Relaxed structures: amorphous Ge15Te85

A learned potential made each cell by melting and quenching, and set its density. DFT then relaxed only the atoms.

A cell of the glass (12 Ge and 68 Te atoms), relaxed in r2SCAN-D3:
80
Lattice="14.2407 0 0 0 14.2407 0 0 0 14.2407" pbc="T T T"
Ge 11.642 0.753 0.191
Ge 9.114 3.378 0.281
Te 9.043 0.155 0.411
Te 4.578 9.394 0.537
Te 0.922 13.07 0.837
Te 5.355 3.111 0.875
Te 13.239 7.305 0.966
Te 7.941 10.177 1.024
Te 3.592 0.823 1.072
Te 1.338 3.772 1.613
Ge 13.159 4.72 1.562
Te 5.388 13.081 1.65
Te 4.049 6.897 1.687
Te 10.333 11.111 2.074
Te 13.019 14.045 2.232
Te 10.604 7.416 2.644
Te 9.535 3.363 2.99
Te 2.452 11.446 3.168
Ge 11.476 5.03 3.4
Te 6.007 2.945 3.599
Te 7.91 6.355 3.578
Te 8.772 0.17 3.667
Te 0.745 6.914 4.114
Ge 1.278 4.275 4.226
Te 4.013 7.508 4.379
Te 0.241 10.44 4.427
Te 8.485 11.811 4.445
Te 6.564 8.698 4.461
Te 13.688 2.318 4.809
Te 3.806 3.44 5.178
Te 5.084 13.797 5.199
Te 4.306 11.118 5.344
Te 2.545 0.797 5.444
Te 10.982 0.643 5.71
Te 11.651 5.652 5.971
Te 13.967 12.678 6.096
Te 10.858 11.619 6.256
Te 7.651 5.893 6.431
Te 9.286 3.704 6.809
Te 0.842 7.579 6.838
Ge 13.275 3.818 6.9
Te 10.001 9.009 6.851
Te 7.032 2.021 7.474
Te 1.343 4.897 7.522
Te 8.62 14.039 7.837
Te 4.874 8.582 8.013
Te 1.83 11.885 7.963
Te 12.321 0.21 8.223
Te 2.118 1.962 8.693
Te 6.554 12.424 8.74
Te 12.321 2.832 9.1
Ge 10.498 8.839 9.397
Te 4.763 6.242 9.499
Te 7.596 6.208 9.691
Te 11.058 6.321 9.674
Te 1.177 13.737 9.825
Te 12.622 10.368 9.875
Te 4.189 10.61 9.925
Te 5.383 0.53 10.107
Te 1.324 7.323 10.147
Te 1.46 3.312 11.14
Te 9.364 2.845 11.179
Te 8.803 9.726 11.228
Ge 2.913 8.881 11.505
Ge 13.81 8.655 11.608
Ge 10.882 11.752 11.644
Te 5.036 3.434 11.731
Ge 7.393 4.505 11.72
Te 8.653 0.287 11.839
Te 3.955 13.268 11.889
Te 12.547 0.115 12.035
Te 12.105 6.779 12.49
Te 4.957 7.691 12.588
Te 0.842 1.218 12.819
Te 1.283 9.916 13.246
Te 6.099 11.991 13.286
Ge 9.851 8.663 13.595
Te 11.85 3.482 13.868
Te 8.084 5.889 13.855
Te 11.928 10.65 13.89

A cell of the glass (12 Ge and 68 Te atoms), relaxed in r2SCAN-D3:
80
Lattice="14.2407 0 0 0 14.2407 0 0 0 14.2407" pbc="T T T"
Te 10.501 10.848 0.114
Te 11.03 0.294 0.348
Te 4.676 12.822 0.271
Te 7.931 11.818 0.522
Te 13.805 8.409 1.213
Te 2.626 8.275 1.252
Te 5.63 8.369 1.27
Te 0.379 13.274 1.285
Te 5.077 1.551 1.531
Te 1.482 3.168 1.732
Te 9.933 7.525 1.848
Te 9.808 4.758 2.047
Te 12.578 3.956 2.086
Ge 2.696 12.485 2.082
Te 9.908 0.995 2.777
Te 5.652 5.314 2.908
Te 2.479 10.145 3.308
Te 2.982 0.274 3.692
Te 6.28 2.7 3.757
Te 6.267 9.043 3.859
Te 1.497 4.848 4.015
Ge 8.725 7.982 4.145
Te 12.585 10.318 4.052
Te 7.363 13.444 4.111
Te 11.058 13.272 4.414
Te 13.629 0.005 4.501
Te 13.165 7.594 4.499
Ge 5.717 6.556 5.3
Te 5.01 12.675 5.275
Te 8.671 5.746 5.568
Te 2.456 3.081 5.919
Te 2.894 7.676 5.886
Te 11.656 3.737 5.96
Te 9.487 9.644 6.097
Te 8.562 1.167 6.209
Te 1.706 11.788 6.174
Ge 13.525 10.643 6.531
Te 13.45 1.72 6.681
Te 4.722 4.312 7.207
Te 5.756 10.564 7.219
Te 13.524 8.143 7.259
Ge 3.209 9.936 7.256
Te 4.541 0.528 7.512
Ge 8.678 7.605 7.474
Te 0.584 4.753 7.887
Te 9.835 3.195 8.012
Ge 2.836 6.052 7.974
Te 12.355 12.164 8.277
Te 8.44 13.612 8.306
Te 6.337 7.651 8.735
Te 10.284 7.069 9.418
Te 0.702 13.311 9.432
Te 4.676 12.712 9.468
Te 3.591 2.374 9.555
Te 2.092 9.815 9.621
Te 7.512 1.535 9.811
Te 12.264 3.63 10.212
Te 14.055 5.876 10.365
Te 2.811 7.234 10.367
Te 8.424 11.112 10.53
Ge 7.984 6.778 10.577
Te 12.72 9.85 10.937
Te 3.057 0.1 11.148
Te 11.249 13.898 11.279
Te 7.402 4.446 11.663
Ge 10.723 11.366 11.783
Ge 13.81 13.705 11.758
Te 3.239 4.109 12.23
Te 7.41 0.067 12.293
Te 10.876 4.111 12.498
Te 4.514 10.822 12.493
Ge 7.105 10.35 12.715
Te 0.31 1.802 12.787
Te 12.723 7.795 13.003
Te 8.005 7.881 12.967
Te 5.411 5.739 13.084
Te 14.215 11.627 13.347
Te 1.341 5.113 13.987
Ge 12.32 2.539 14.093
Te 7.388 2.068 14.172

A cell of the glass (12 Ge and 68 Te atoms), relaxed in r2SCAN-D3:
80
Lattice="14.2407 0 0 0 14.2407 0 0 0 14.2407" pbc="T T T"
Te 3.734 9.502 0.126
Te 13.295 7.384 0.48
Te 7.443 12.816 0.544
Te 7.763 8.327 0.652
Te 10.367 2.569 0.956
Te 3.479 6.882 1.02
Te 7.062 4.74 1.58
Te 13.041 2.193 1.676
Te 1.001 11.025 1.931
Te 10.052 9.237 2.088
Te 1.821 1.272 2.385
Te 1.074 7.114 2.51
Te 4.026 12.92 2.865
Te 9.705 13.195 2.882
Te 5.117 10.328 3.146
Te 4.831 1.767 3.211
Te 4.882 4.563 3.235
Te 13.662 4.12 3.657
Te 9.429 4.46 3.691
Te 13.107 10.593 3.653
Te 12.241 13.2 3.952
Ge 8.928 9.516 4.436
Te 6.955 7.721 4.613
Te 12.125 7.075 4.753
Te 2.979 10.01 4.944
Te 8.164 12.025 4.903
Te 6.978 1.324 4.969
Te 2.63 7.318 5.281
Te 10.142 2.247 5.494
Ge 12.484 3.324 5.845
Te 1.85 3.36 5.764
Te 8.221 5.681 5.888
Te 10.829 9.096 6.182
Te 3.362 13.52 6.194
Ge 5.261 0.983 6.865
Te 13.981 1.574 7.009
Te 12.745 5.651 7.026
Te 6.076 10.277 7.034
Te 0.032 11.375 6.971
Te 4.378 6.716 7.349
Te 11.362 0.071 7.41
Te 3.928 3.15 7.794
Te 0.407 8.729 7.783
Ge 4.702 12.243 8.078
Te 8.211 2.602 8.671
Te 2 6.025 8.788
Te 6.452 14.038 8.859
Ge 7.447 9.933 9.25
Te 7.439 7.26 9.291
Te 9.9 10.924 9.31
Te 0.601 12.576 9.368
Ge 10.129 0.983 9.526
Te 9.981 6.287 9.585
Te 2.654 1.671 9.845
Te 3.132 11.393 9.949
Te 13.231 8.914 10.28
Te 13.734 6.232 10.759
Te 11.539 2.587 11.017
Te 9.339 13.13 11
Te 7.306 3.537 11.137
Te 3.824 5.975 11.15
Te 5.99 10.782 11.226
Ge 9.769 4.455 11.487
Ge 2.951 3.549 11.672
Ge 5.345 0.368 12.115
Te 1.675 9.468 12.38
Te 11.143 8.302 12.59
Te 8.539 9.601 12.574
Te 1.555 13.779 12.554
Ge 1.303 6.663 12.911
Te 0.692 3.617 13.058
Te 12.081 11.232 13.099
Te 7.82 0.899 13.178
Te 5.954 5.978 13.363
Te 13.198 13.878 13.545
Te 4.478 2.552 13.63
Te 10.22 5.108 13.999
Ge 2.073 1.602 14.141
Ge 14.013 9.907 14.211
Te 4.704 12.798 14.232

A cell of the glass (12 Ge and 68 Te atoms), relaxed in r2SCAN-D3:
80
Lattice="14.2407 0 0 0 14.2407 0 0 0 14.2407" pbc="T T T"
Te 5.421 9.21 0.082
Ge 0.802 13.961 0.236
Ge 10.293 4.279 0.281
Te 2.178 5.291 0.354
Ge 8.017 8.759 0.488
Te 6.858 13.386 0.787
Te 6.048 5.575 0.931
Te 1.943 7.954 0.974
Te 13.558 1.585 1.289
Te 1.251 11.654 1.423
Te 9.165 10.934 1.577
Te 13.027 9.731 2.131
Te 4.593 2.771 2.315
Te 8.164 6.877 2.319
Te 8.735 1.79 2.418
Te 10.835 3.696 2.761
Ge 1.292 4.78 2.765
Te 13.204 6.039 2.877
Te 3.863 7.979 2.923
Te 5.123 12.631 2.891
Te 10.427 8.987 3.147
Te 10.66 13.359 3.101
Ge 0.784 2.419 3.31
Te 2.884 0.941 3.594
Ge 0.78 12.909 3.782
Te 12.585 11.527 4.189
Te 5.629 3.874 4.59
Te 2.827 5.927 4.557
Te 6.981 9.541 4.778
Te 7.641 1.914 4.949
Te 2.6 11.345 5.011
Te 6.861 12.319 4.963
Te 11.518 0.965 5.335
Te 0.333 8.843 5.43
Te 13.823 2.625 5.632
Te 13.202 6.335 5.633
Te 9.17 5.267 6.216
Te 10.51 7.651 6.887
Te 13.29 13.169 7.009
Te 2.838 13.214 7.071
Ge 6.594 8.842 7.241
Te 5.308 6.57 7.252
Te 5.079 1.434 7.387
Te 11.228 11.323 7.35
Te 10.793 2.324 7.8
Te 3.209 3.635 7.813
Te 1.16 8.88 8.123
Te 4.83 10.534 8.298
Te 8.21 14.025 8.25
Te 7.381 5.125 8.357
Te 1.062 5.909 8.366
Te 8.734 8.911 8.684
Te 0.957 11.899 8.749
Te 0.959 2.212 8.862
Ge 6.351 12.624 9.448
Te 10.133 12.523 9.538
Te 12.33 1.121 9.791
Te 10.89 4.785 9.836
Te 4.581 0.245 9.93
Te 12.115 8.753 10.57
Te 4.801 9.36 10.9
Te 5.407 5.011 11.039
Te 1.626 6.26 11.094
Te 2.069 9.026 11.258
Te 7.665 11.624 11.536
Te 1.194 3.022 11.581
Ge 12.192 3.186 11.577
Ge 10.925 6.701 11.578
Te 7.501 3.239 11.857
Te 3.963 2.884 12.2
Te 13.955 13.48 12.16
Te 8.434 7.357 12.314
Te 3.584 12.418 12.361
Te 10.26 2.009 13.211
Te 12.402 9.66 13.221
Te 11.675 12.307 13.194
Ge 5.86 11.638 13.4
Ge 8.066 5.05 13.635
Te 12.225 5.842 13.693
Te 3.332 0.308 14.149

A cell of the glass (12 Ge and 68 Te atoms), relaxed in r2SCAN-D3:
80
Lattice="14.2407 0 0 0 14.2407 0 0 0 14.2407" pbc="T T T"
Te 11.574 12.852 0.005
Te 0.232 5.586 0.116
Te 1.743 12.168 0.311
Te 13.08 9.083 0.353
Te 2.363 9.348 0.58
Te 5.398 11.75 1.026
Te 4.757 1.421 1.066
Te 9.031 10.191 1.203
Te 8.165 3.715 1.342
Ge 8.298 1.154 1.938
Te 0.782 1.631 2.091
Te 13.528 3.98 2.063
Te 4.03 3.513 2.683
Te 12.297 10.211 2.71
Te 6.39 7.078 2.886
Te 6.184 14.212 2.986
Te 10.606 0.835 3.075
Ge 6.477 4.427 3.204
Te 8.849 11.732 3.492
Te 10.228 6.073 3.579
Te 2.79 6.912 3.698
Te 0.553 10.318 3.922
Te 4.407 10.874 4.081
Te 0.125 6.562 4.272
Te 0.485 13.239 4.609
Ge 6.916 10.599 4.824
Ge 9.806 2.303 5.083
Te 0.861 2.072 5.15
Ge 7.159 8.124 5.172
Te 11.561 4.258 5.3
Te 7.318 3.236 5.418
Te 9.768 7.995 5.478
Te 4.024 5.393 5.701
Te 3.532 1.607 5.811
Te 13.972 8.581 6.183
Te 3.341 11.108 6.709
Te 11.136 12.389 6.66
Te 7.3 12.221 6.848
Te 5.314 7.481 6.962
Te 10.167 0.719 7.208
Te 13.814 12.734 7.158
Te 12.977 2.491 7.648
Te 12.843 6.347 7.956
Te 3.001 14.202 7.954
Te 8.917 5.34 8.201
Te 5.51 10.734 8.378
Te 0.59 4.385 8.602
Te 10.07 9.322 8.933
Te 7.299 1.313 8.988
Te 4.631 4.65 9.117
Te 2.744 8.65 9.269
Ge 7.147 3.905 9.471
Te 1.714 1.651 9.818
Te 11.381 2.894 10.018
Ge 9.1 7.17 10.106
Te 13.23 7.974 10.196
Te 12.178 0.236 10.433
Te 2.225 11.231 10.459
Te 6.664 7.772 10.717
Ge 3.806 2.861 10.78
Te 13.685 11.464 10.975
Te 1.413 7.088 11.146
Te 10.227 10.763 11.272
Te 5.729 1.105 11.366
Te 7.568 11.74 11.411
Te 4.221 13.127 11.832
Te 7.624 3.785 12.036
Te 13.406 4.152 11.977
Te 10.517 6.572 12.273
Ge 6.688 6.107 12.673
Ge 12.543 0.647 12.969
Te 3.237 3.605 13.209
Te 11.343 2.938 13.383
Te 0.838 0.873 13.511
Te 4.801 9.491 13.549
Ge 13.674 11.434 13.618
Te 4.302 6.219 13.685
Te 8.506 0.202 13.775
Ge 7.684 11.982 14.028
Te 8.613 7.059 14.192

A cell of the glass (12 Ge and 68 Te atoms), relaxed in r2SCAN-D3:
80
Lattice="14.2407 0 0 0 14.2407 0 0 0 14.2407" pbc="T T T"
Te 3.514 3.352 0.058
Te 1.991 7.52 0.516
Te 8.438 0.154 0.782
Ge 9.56 8.321 0.809
Te 12.3 13.575 0.787
Ge 7.986 11.826 0.866
Te 10.334 10.783 1.022
Te 10.168 4.652 1.238
Te 13.696 1.656 1.406
Te 3.883 13.713 1.374
Te 11.562 6.966 1.826
Te 7.28 7.465 1.783
Te 13.879 9.786 1.81
Ge 4.469 11.261 1.985
Te 0.189 4.999 2.1
Ge 2.61 4.07 2.424
Te 4.159 6.062 3.105
Te 6.814 11.137 3.066
Te 6.605 2.324 3.333
Ge 4.526 0.826 3.517
Te 3.119 9.936 3.759
Te 9.066 13.245 4.101
Te 2.398 2.2 4.228
Te 13.326 3.525 4.169
Te 13.142 11.066 4.176
Te 0.524 13.303 4.154
Ge 8.199 7.358 4.26
Te 10.966 0.997 4.623
Te 9.24 4.994 4.579
Te 10.14 9.101 4.79
Ge 2.54 12.008 5.205
Ge 4.762 5.337 5.514
Te 4.699 13.482 5.617
Te 1.048 7.237 5.816
Te 6.133 7.619 5.847
Ge 9.56 11.427 5.926
Te 6.025 3.08 6.042
Te 13.201 5.556 6.115
Ge 11.664 0.243 7.003
Te 14.117 1.202 7.15
Te 11.881 11.884 7.084
Te 9.234 5.002 7.335
Te 2.947 5.862 7.347
Te 7.666 0.315 7.387
Te 1.89 10.802 7.42
Te 11.28 8.118 7.914
Te 4.724 10.674 7.857
Te 7.946 11.772 7.998
Te 3.876 0.524 8.804
Te 9.88 0.953 8.848
Te 6.99 6.328 8.753
Te 5.338 4.118 8.869
Te 8.938 8.943 8.999
Te 11.641 3.86 9.133
Te 14.085 2.498 9.593
Te 5.275 8.84 9.824
Te 12.432 6.419 9.96
Te 13.115 9.699 10.076
Te 5.323 12.936 10.404
Te 12.483 13.552 10.522
Te 0.903 12.736 10.664
Te 2.278 8.38 10.943
Te 3.062 2.011 11.027
Te 2.425 5.649 10.952
Te 9.089 3.94 11.266
Te 11.189 11.195 11.27
Te 6.613 0.975 11.431
Te 9.002 14.181 12.33
Te 9.648 7.787 12.51
Te 13.164 4.977 12.697
Te 0.057 8.415 12.67
Te 1.985 14.218 12.68
Te 5.997 6.73 12.918
Te 6.726 11.109 12.897
Te 12.818 2.287 13.045
Te 6.877 4.067 12.991
Ge 10.533 5.355 12.958
Ge 3.481 5.825 13.339
Te 4.424 9.923 13.978
Te 14.164 11.79 14.098
